Relaxed structures from a DFT study of atomic O adsorbed on Ir(111) precovered with 1.9 CH2CHCH2 per nm²

They can include metastable forms and reference structures, such as a clean host or a free molecule. Learned potentials proposed many of the starting structures, and made any amorphous part.

A slab (C6H10Ir96O), relaxed in rev-vdW-DF2 with the first 64 atoms held:
113
Lattice="10.9144 0 0 -5.4572 9.4522 0 0 0 27.5" pbc="T T F"
Ir 1.364 0.788 6
Ir 4.093 0.788 6
Ir 6.822 0.788 6
Ir 9.55 0.788 6
Ir 0 3.151 6
Ir 2.729 3.151 6
Ir 5.457 3.151 6
Ir 8.186 3.151 6
Ir -1.364 5.514 6
Ir 1.364 5.514 6
Ir 4.093 5.514 6
Ir 6.822 5.514 6
Ir -2.729 7.877 6
Ir 0 7.877 6
Ir 2.729 7.877 6
Ir 5.457 7.877 6
Ir 0 0 8.228
Ir 2.729 0 8.228
Ir 5.457 0 8.228
Ir 8.186 0 8.228
Ir -1.364 2.363 8.228
Ir 1.364 2.363 8.228
Ir 4.093 2.363 8.228
Ir 6.822 2.363 8.228
Ir -2.729 4.726 8.228
Ir 0 4.726 8.228
Ir 2.729 4.726 8.228
Ir 5.457 4.726 8.228
Ir -4.093 7.089 8.228
Ir -1.364 7.089 8.228
Ir 1.364 7.089 8.228
Ir 4.093 7.089 8.228
Ir 0 1.575 10.456
Ir 2.729 1.575 10.456
Ir 5.457 1.575 10.456
Ir 8.186 1.575 10.456
Ir -1.364 3.938 10.456
Ir 1.364 3.938 10.456
Ir 4.093 3.938 10.456
Ir 6.822 3.938 10.456
Ir -2.729 6.301 10.456
Ir 0 6.301 10.456
Ir 2.729 6.301 10.456
Ir 5.457 6.301 10.456
Ir -4.093 8.665 10.456
Ir -1.364 8.665 10.456
Ir 1.364 8.665 10.456
Ir 4.093 8.665 10.456
Ir 1.364 0.788 12.684
Ir 4.093 0.788 12.684
Ir 6.822 0.788 12.684
Ir 9.55 0.788 12.684
Ir 0 3.151 12.684
Ir 2.729 3.151 12.684
Ir 5.457 3.151 12.684
Ir 8.186 3.151 12.684
Ir -1.364 5.514 12.684
Ir 1.364 5.514 12.684
Ir 4.093 5.514 12.684
Ir 6.822 5.514 12.684
Ir -2.729 7.877 12.684
Ir 0 7.877 12.684
Ir 2.729 7.877 12.684
Ir 5.457 7.877 12.684
Ir -0.004 0.009 14.894
Ir 5.47 0.003 14.895
Ir 8.205 0.002 14.931
Ir 9.546 2.345 14.921
Ir 1.364 2.355 14.903
Ir 4.096 2.382 14.919
Ir 6.834 2.354 14.918
Ir 0.009 4.719 14.877
Ir 2.743 4.722 14.922
Ir 5.447 4.729 14.937
Ir 8.184 4.713 14.887
Ir -1.357 7.091 14.888
Ir 1.382 7.083 14.906
Ir 4.088 7.082 14.893
Ir 6.82 7.084 14.882
Ir -2.744 9.444 14.91
Ir 1.332 3.927 17.047
Ir 2.733 1.543 17.057
Ir 5.457 1.543 17.066
Ir 6.838 3.945 17.063
Ir -1.356 3.973 17.053
Ir -2.673 6.279 17.067
Ir -0.001 6.303 17.071
Ir 5.515 6.299 17.089
Ir 4.088 8.624 17.088
Ir -4.049 8.666 17.145
Ir -1.358 8.656 17.071
Ir 1.358 8.655 17.066
Ir 0.012 1.612 17.186
Ir 2.688 6.276 17.185
Ir 8.179 1.576 17.294
Ir 4.093 3.914 17.278
O 5.484 7.877 18.44
C 9.105 1.13 19.323
C -0.403 1.576 19.277
C 4.013 4.941 19.326
C 2.926 5.937 19.277
C 7.977 1.992 19.423
C 3.829 3.534 19.411
H 8.941 0.073 19.554
H 2.831 3.141 19.628
H 8.138 3.051 19.647
H 5.011 5.328 19.553
H 0.288 0.856 19.734
H -0.255 2.59 19.675
H 1.97 5.566 19.673
H 3.206 6.893 19.738
H 7.042 1.578 19.808
H 4.649 2.922 19.794

A slab (C6H10Ir96O), relaxed in rev-vdW-DF2 with the first 64 atoms held:
113
Lattice="10.9144 0 0 -5.4572 9.4522 0 0 0 27.5" pbc="T T F"
Ir 1.364 0.788 6
Ir 4.093 0.788 6
Ir 6.822 0.788 6
Ir 9.55 0.788 6
Ir 0 3.151 6
Ir 2.729 3.151 6
Ir 5.457 3.151 6
Ir 8.186 3.151 6
Ir -1.364 5.514 6
Ir 1.364 5.514 6
Ir 4.093 5.514 6
Ir 6.822 5.514 6
Ir -2.729 7.877 6
Ir 0 7.877 6
Ir 2.729 7.877 6
Ir 5.457 7.877 6
Ir 0 0 8.228
Ir 2.729 0 8.228
Ir 5.457 0 8.228
Ir 8.186 0 8.228
Ir -1.364 2.363 8.228
Ir 1.364 2.363 8.228
Ir 4.093 2.363 8.228
Ir 6.822 2.363 8.228
Ir -2.729 4.726 8.228
Ir 0 4.726 8.228
Ir 2.729 4.726 8.228
Ir 5.457 4.726 8.228
Ir -4.093 7.089 8.228
Ir -1.364 7.089 8.228
Ir 1.364 7.089 8.228
Ir 4.093 7.089 8.228
Ir 0 1.575 10.456
Ir 2.729 1.575 10.456
Ir 5.457 1.575 10.456
Ir 8.186 1.575 10.456
Ir -1.364 3.938 10.456
Ir 1.364 3.938 10.456
Ir 4.093 3.938 10.456
Ir 6.822 3.938 10.456
Ir -2.729 6.301 10.456
Ir 0 6.301 10.456
Ir 2.729 6.301 10.456
Ir 5.457 6.301 10.456
Ir -4.093 8.665 10.456
Ir -1.364 8.665 10.456
Ir 1.364 8.665 10.456
Ir 4.093 8.665 10.456
Ir 1.364 0.788 12.684
Ir 4.093 0.788 12.684
Ir 6.822 0.788 12.684
Ir 9.55 0.788 12.684
Ir 0 3.151 12.684
Ir 2.729 3.151 12.684
Ir 5.457 3.151 12.684
Ir 8.186 3.151 12.684
Ir -1.364 5.514 12.684
Ir 1.364 5.514 12.684
Ir 4.093 5.514 12.684
Ir 6.822 5.514 12.684
Ir -2.729 7.877 12.684
Ir 0 7.877 12.684
Ir 2.729 7.877 12.684
Ir 5.457 7.877 12.684
Ir 0.002 0.024 14.921
Ir -1.351 2.368 14.908
Ir 1.353 2.359 14.908
Ir 4.092 2.376 14.908
Ir 6.83 2.361 14.889
Ir -2.713 4.716 14.908
Ir 0.01 4.728 14.925
Ir 2.739 4.727 14.92
Ir 5.449 4.721 14.896
Ir -1.353 7.084 14.885
Ir 1.385 7.071 14.912
Ir 4.09 7.078 14.899
Ir 6.816 7.082 14.905
Ir 0.004 9.447 14.887
Ir 2.729 9.434 14.904
Ir -2.711 9.45 14.901
Ir 1.37 3.938 17.046
Ir 2.756 1.556 17.057
Ir 5.474 1.606 17.065
Ir 8.153 1.551 17.051
Ir 6.839 3.924 17.067
Ir -2.752 6.284 17.066
Ir 0.002 6.289 17.119
Ir 5.5 6.322 17.055
Ir -4.061 8.645 17.067
Ir 1.397 8.679 17.138
Ir 4.092 8.664 17.06
Ir 4.106 3.904 17.178
Ir -1.354 3.951 17.163
Ir -1.387 8.677 17.156
Ir 0.016 1.546 17.294
Ir 2.775 6.291 17.286
O 0 7.886 18.43
C -0.871 2.139 19.297
C -1.144 3.587 19.259
C 3.983 4.238 19.278
C 3.755 5.69 19.297
C 0.422 1.556 19.422
C 2.481 6.31 19.426
H 9.179 1.492 19.496
H 4.642 6.319 19.46
H 1.267 2.203 19.676
H 3.148 3.657 19.693
H -2.095 3.864 19.731
H 4.939 3.94 19.727
H -0.32 4.199 19.65
H 1.629 5.686 19.711
H 0.507 0.535 19.801
H 2.427 7.339 19.788

A slab (C6H10Ir96O), relaxed in rev-vdW-DF2 with the first 64 atoms held:
113
Lattice="10.9144 0 0 -5.4572 9.4522 0 0 0 27.5" pbc="T T F"
Ir 1.364 0.788 6
Ir 4.093 0.788 6
Ir 6.822 0.788 6
Ir 9.55 0.788 6
Ir 0 3.151 6
Ir 2.729 3.151 6
Ir 5.457 3.151 6
Ir 8.186 3.151 6
Ir -1.364 5.514 6
Ir 1.364 5.514 6
Ir 4.093 5.514 6
Ir 6.822 5.514 6
Ir -2.729 7.877 6
Ir 0 7.877 6
Ir 2.729 7.877 6
Ir 5.457 7.877 6
Ir 0 0 8.228
Ir 2.729 0 8.228
Ir 5.457 0 8.228
Ir 8.186 0 8.228
Ir -1.364 2.363 8.228
Ir 1.364 2.363 8.228
Ir 4.093 2.363 8.228
Ir 6.822 2.363 8.228
Ir -2.729 4.726 8.228
Ir 0 4.726 8.228
Ir 2.729 4.726 8.228
Ir 5.457 4.726 8.228
Ir -4.093 7.089 8.228
Ir -1.364 7.089 8.228
Ir 1.364 7.089 8.228
Ir 4.093 7.089 8.228
Ir 0 1.575 10.456
Ir 2.729 1.575 10.456
Ir 5.457 1.575 10.456
Ir 8.186 1.575 10.456
Ir -1.364 3.938 10.456
Ir 1.364 3.938 10.456
Ir 4.093 3.938 10.456
Ir 6.822 3.938 10.456
Ir -2.729 6.301 10.456
Ir 0 6.301 10.456
Ir 2.729 6.301 10.456
Ir 5.457 6.301 10.456
Ir -4.093 8.665 10.456
Ir -1.364 8.665 10.456
Ir 1.364 8.665 10.456
Ir 4.093 8.665 10.456
Ir 1.364 0.788 12.684
Ir 4.093 0.788 12.684
Ir 6.822 0.788 12.684
Ir 9.55 0.788 12.684
Ir 0 3.151 12.684
Ir 2.729 3.151 12.684
Ir 5.457 3.151 12.684
Ir 8.186 3.151 12.684
Ir -1.364 5.514 12.684
Ir 1.364 5.514 12.684
Ir 4.093 5.514 12.684
Ir 6.822 5.514 12.684
Ir -2.729 7.877 12.684
Ir 0 7.877 12.684
Ir 2.729 7.877 12.684
Ir 5.457 7.877 12.684
Ir 0.002 0.012 14.902
Ir 2.747 0 14.902
Ir 9.556 2.348 14.918
Ir 1.35 2.352 14.919
Ir 4.094 2.377 14.914
Ir 6.834 2.356 14.909
Ir -2.726 4.72 14.886
Ir 0.016 4.737 14.904
Ir 2.741 4.727 14.922
Ir 5.444 4.714 14.895
Ir -1.352 7.091 14.883
Ir 1.389 7.081 14.913
Ir 4.086 7.089 14.909
Ir 6.813 7.085 14.896
Ir 2.728 9.448 14.921
Ir 0.009 9.451 14.887
Ir 4.11 8.64 17.048
Ir 2.754 1.552 17.061
Ir 5.467 1.603 17.067
Ir 1.338 3.938 17.053
Ir 6.843 3.94 17.066
Ir -1.36 3.983 17.055
Ir -2.755 6.28 17.064
Ir -0.003 6.274 17.134
Ir 5.502 6.317 17.053
Ir -4.054 8.648 17.064
Ir 1.379 8.677 17.12
Ir 8.174 1.586 17.162
Ir 4.096 3.904 17.174
Ir -1.385 8.678 17.155
Ir 0.028 1.572 17.27
Ir 2.766 6.288 17.279
O -0.003 7.877 18.431
C 9.927 1.033 19.281
C 8.557 1.563 19.262
C 3.959 4.215 19.279
C 3.75 5.668 19.299
C 0.196 1.814 19.415
C 2.486 6.309 19.423
H 4.568 9.401 19.447
H 4.649 6.284 19.457
H 8.477 2.589 19.646
H 7.82 0.898 19.73
H 0.087 2.865 19.703
H 3.111 3.641 19.676
H 4.908 3.903 19.731
H 1.623 5.7 19.707
H 1.101 1.326 19.784
H 2.448 7.339 19.786

A slab (C6H10Ir96O), relaxed in rev-vdW-DF2 with the first 64 atoms held:
113
Lattice="10.9144 0 0 -5.4572 9.4522 0 0 0 27.5" pbc="T T F"
Ir 1.364 0.788 6
Ir 4.093 0.788 6
Ir 6.822 0.788 6
Ir 9.55 0.788 6
Ir 0 3.151 6
Ir 2.729 3.151 6
Ir 5.457 3.151 6
Ir 8.186 3.151 6
Ir -1.364 5.514 6
Ir 1.364 5.514 6
Ir 4.093 5.514 6
Ir 6.822 5.514 6
Ir -2.729 7.877 6
Ir 0 7.877 6
Ir 2.729 7.877 6
Ir 5.457 7.877 6
Ir 0 0 8.228
Ir 2.729 0 8.228
Ir 5.457 0 8.228
Ir 8.186 0 8.228
Ir -1.364 2.363 8.228
Ir 1.364 2.363 8.228
Ir 4.093 2.363 8.228
Ir 6.822 2.363 8.228
Ir -2.729 4.726 8.228
Ir 0 4.726 8.228
Ir 2.729 4.726 8.228
Ir 5.457 4.726 8.228
Ir -4.093 7.089 8.228
Ir -1.364 7.089 8.228
Ir 1.364 7.089 8.228
Ir 4.093 7.089 8.228
Ir 0 1.575 10.456
Ir 2.729 1.575 10.456
Ir 5.457 1.575 10.456
Ir 8.186 1.575 10.456
Ir -1.364 3.938 10.456
Ir 1.364 3.938 10.456
Ir 4.093 3.938 10.456
Ir 6.822 3.938 10.456
Ir -2.729 6.301 10.456
Ir 0 6.301 10.456
Ir 2.729 6.301 10.456
Ir 5.457 6.301 10.456
Ir -4.093 8.665 10.456
Ir -1.364 8.665 10.456
Ir 1.364 8.665 10.456
Ir 4.093 8.665 10.456
Ir 1.364 0.788 12.684
Ir 4.093 0.788 12.684
Ir 6.822 0.788 12.684
Ir 9.55 0.788 12.684
Ir 0 3.151 12.684
Ir 2.729 3.151 12.684
Ir 5.457 3.151 12.684
Ir 8.186 3.151 12.684
Ir -1.364 5.514 12.684
Ir 1.364 5.514 12.684
Ir 4.093 5.514 12.684
Ir 6.822 5.514 12.684
Ir -2.729 7.877 12.684
Ir 0 7.877 12.684
Ir 2.729 7.877 12.684
Ir 5.457 7.877 12.684
Ir 8.172 0.002 14.943
Ir 4.077 2.345 14.921
Ir -1.346 2.353 14.898
Ir 1.371 2.356 14.896
Ir 6.826 2.358 14.884
Ir -2.722 4.725 14.884
Ir -0.008 4.737 14.943
Ir 2.728 4.724 14.882
Ir 5.479 4.714 14.907
Ir -4.085 7.112 14.922
Ir -1.355 7.086 14.897
Ir 1.36 7.091 14.921
Ir 4.094 7.091 14.882
Ir -5.448 9.45 14.896
Ir -2.724 9.449 14.93
Ir 0.007 9.445 14.896
Ir 0.013 1.567 17.069
Ir 5.453 1.568 17.059
Ir 8.199 1.554 17.137
Ir -1.339 3.937 17.137
Ir 1.39 3.941 17.056
Ir 4.112 3.942 17.07
Ir -2.724 6.309 17.059
Ir 2.787 6.268 17.06
Ir 5.463 6.282 17.07
Ir 4.104 8.641 17.056
Ir -1.348 8.655 17.06
Ir 2.765 1.594 17.19
Ir 6.807 3.947 17.151
Ir 0.012 6.26 17.182
Ir -4.091 8.624 17.192
Ir 1.406 8.675 17.183
O 8.195 3.145 18.441
C 1.46 0.724 19.285
C 2.67 1.502 19.336
C 0.101 6.344 19.331
C 0.173 7.779 19.296
C 1.38 8.557 19.332
C -4.061 8.739 19.339
H 0.504 1.273 19.378
H -0.778 8.328 19.399
H 6.742 0.123 19.724
H 3.551 0.985 19.733
H 2.563 2.523 19.714
H 1.003 5.832 19.685
H -0.828 5.919 19.724
H 2.274 8.032 19.686
H -3.171 8.237 19.735
H 5.918 8.316 19.715
